Relaxed structures from a DFT study of the gas-phase oxidative addition IrH(CO)3 + H2 → IrH3(CO)3

They can include metastable forms and fragments. Learned potentials proposed many of the starting structures.

A free molecule (3 C, 3 H, 1 Ir and 3 O atoms, singlet), relaxed in ωB97X-D3(BJ):
10
pbc="F F F"
Ir 0.211 -0.101 -0.246
C 0.28 -1.099 1.45
O 0.388 -1.729 2.388
C -1.717 -0.159 -0.646
O -2.804 -0.227 -0.963
C 0.415 1.752 0.39
O 0.602 2.829 0.694
H 0.354 -1.516 -1.017
H 0.447 0.45 -1.749
H 1.825 -0.199 -0.302
